Relaxed structures: Ba0.5Pb0.5Hf0.25Sn0.75O3/SrHf0.25Sn0.75O3 on Ba0.5Pb0.5Hf0.25Sn0.75O3(001)

Each layer is strained to the substrate's lattice, and an alloy is one ordered cell. In a superlattice, the layers' middles were held while the interfaces relaxed.

Bulk SrHf0.25Sn0.75O3, strained in its (001) plane, started from a⁻a⁻c⁺ tilts (SrHf0.25Sn0.75O3), relaxed in r2SCAN:
{"group": "P-1", "cell": {"a": 5.816, "b": 5.816, "c": 8.032, "alpha": 90.02, "beta": 90.14, "gamma": 90.0}, "sites": [["Hf", "1a", 0, 0, 0], ["O", "2i", 0.0113, 0.9334, 0.7481], ["O", "2i", 0.2239, 0.2771, 0.5382], ["O", "2i", 0.2262, 0.2753, 0.9651], ["O", "2i", 0.275, 0.7734, 0.0341], ["O", "2i", 0.2766, 0.7763, 0.4631], ["O", "2i", 0.4842, 0.4273, 0.2508], ["Sn", "1b", 0, 0, 0.5], ["Sn", "1e", 0.5, 0.5, 0], ["Sn", "1h", 0.5, 0.5, 0.5], ["Sr", "2i", 0.0245, 0.504, 0.2513], ["Sr", "2i", 0.4773, 0.0065, 0.7484]]}

Bulk SrHf0.25Sn0.75O3, strained in its (001) plane, started from a⁻a⁻c⁻ tilts (SrHf0.25Sn0.75O3), relaxed in r2SCAN:
{"group": "P-1", "cell": {"a": 5.816, "b": 5.816, "c": 8.032, "alpha": 90.02, "beta": 90.14, "gamma": 90.0}, "sites": [["Hf", "1a", 0, 0, 0], ["O", "2i", 0.0113, 0.9334, 0.7481], ["O", "2i", 0.2238, 0.2772, 0.5381], ["O", "2i", 0.2262, 0.2753, 0.9651], ["O", "2i", 0.275, 0.7734, 0.0341], ["O", "2i", 0.2766, 0.7764, 0.4631], ["O", "2i", 0.4841, 0.4273, 0.2508], ["Sn", "1b", 0, 0, 0.5], ["Sn", "1e", 0.5, 0.5, 0], ["Sn", "1h", 0.5, 0.5, 0.5], ["Sr", "2i", 0.0245, 0.5041, 0.2513], ["Sr", "2i", 0.4772, 0.0065, 0.7484]]}

A superlattice of the two layers (5 Ba, 6 Hf, 72 O, 6 Pb, 18 Sn and 13 Sr atoms), relaxed in r2SCAN:
120
Lattice="5.816 0 0 0 5.816 0 -0.0393 0.0998 48.8413" pbc="T T T"
Hf 5.805 0.001 0.008
Sn 2.923 2.913 0.005
O 4.273 1.373 0.142
O 4.451 4.265 0.233
O 0.168 0.129 2.098
Pb 0.064 2.779 2.148
O 2.59 2.864 2.078
Ba 2.925 5.773 2.058
O 4.516 4.194 3.989
O 4.212 1.324 4.061
Sn 2.881 2.911 4.132
Sn -0.001 5.818 4.137
O 1.59 4.507 4.213
O 1.276 1.625 4.302
Ba 2.882 0.037 6.213
O 3.151 2.982 6.183
Pb 5.654 3.047 6.166
O 5.688 5.677 6.183
O 1.492 1.43 8.17
O 4.363 1.493 8.283
Sn 2.896 2.92 8.268
O 1.43 4.347 8.253
Hf 5.804 5.828 8.268
O 4.301 4.411 8.366
Ba 2.916 5.806 10.32
O 0.073 0.169 10.356
Pb 0.151 2.79 10.384
O 2.662 2.848 10.352
O 4.531 4.191 12.294
O 4.181 1.312 12.388
Sn 2.89 2.926 12.402
O 1.6 4.541 12.417
Sn 5.798 5.834 12.402
O 1.249 1.662 12.511
Pb 5.63 3.063 14.421
O 5.708 5.684 14.449
Ba 2.865 0.046 14.484
O 3.119 3.005 14.452
O 1.478 1.437 16.415
Sn 2.869 2.931 16.544
O 1.409 4.353 16.484
Hf 5.799 5.837 16.542
O 4.345 1.503 16.602
O 4.294 4.409 16.655
O 0.135 0.145 18.626
Pb 0.06 2.817 18.614
O 2.583 2.904 18.632
Ba 2.895 5.814 18.603
O 4.554 4.187 20.421
O 4.155 1.307 20.557
Sn 2.908 2.954 20.676
Sn 5.783 5.847 20.673
O 1.267 1.661 20.876
O 1.638 4.594 20.879
Sr 2.871 0.175 22.716
O 3.254 2.922 22.698
Pb 5.786 3.048 22.651
O 5.468 5.759 22.682
O 1.317 1.626 24.467
O 1.613 4.572 24.505
Sn 2.882 2.956 24.735
Hf -0.017 5.847 24.727
O 4.19 1.356 24.968
O 4.468 4.27 25.018
Sr 5.753 2.818 26.75
Sr 2.899 5.729 26.747
O 0.345 0.126 26.754
O 2.468 3.024 26.752
O 4.172 1.348 28.452
O 4.492 4.252 28.456
Sn 2.88 2.958 28.755
Sn 5.784 5.867 28.753
O 1.586 4.57 29.049
O 1.268 1.662 29.051
O 5.399 5.802 30.75
Sr 2.851 0.197 30.754
O 3.296 2.874 30.76
Sr 0.006 3.096 30.751
O 1.283 1.658 32.503
O 1.566 4.559 32.497
Sn 2.873 2.967 32.777
Hf 5.781 5.875 32.777
O 4.18 1.375 33.057
O 4.463 4.276 33.052
O 0.352 0.13 34.801
Sr 5.743 2.84 34.798
O 2.45 3.064 34.792
Sr 2.896 5.738 34.796
O 4.168 1.371 36.487
O 4.479 4.276 36.497
Sn 2.872 2.977 36.793
Sn 5.78 5.885 36.793
O 1.265 1.679 37.09
O 1.575 4.584 37.1
Sr 2.848 0.217 38.791
O 3.294 2.89 38.795
Sr 0.001 3.114 38.789
O 5.392 5.824 38.786
O 1.279 1.678 40.532
O 1.566 4.58 40.535
Sn 2.871 2.985 40.81
Hf 5.778 5.895 40.81
O 4.175 1.392 41.09
O 4.462 4.294 41.087
O 0.344 0.161 42.834
Sr 5.739 2.855 42.839
O 2.449 3.072 42.825
Sr 2.894 5.755 42.833
O 4.48 4.289 44.533
O 4.152 1.375 44.555
Sn 2.861 2.996 44.827
Sn -0.034 5.898 44.829
O 1.247 1.707 45.132
O 1.581 4.615 45.116
Sr 2.862 0.215 46.824
O 3.254 2.961 46.823
O 5.428 5.824 46.828
Sr -0.017 3.106 46.864
O 1.351 1.633 48.616
O 1.522 4.552 48.639
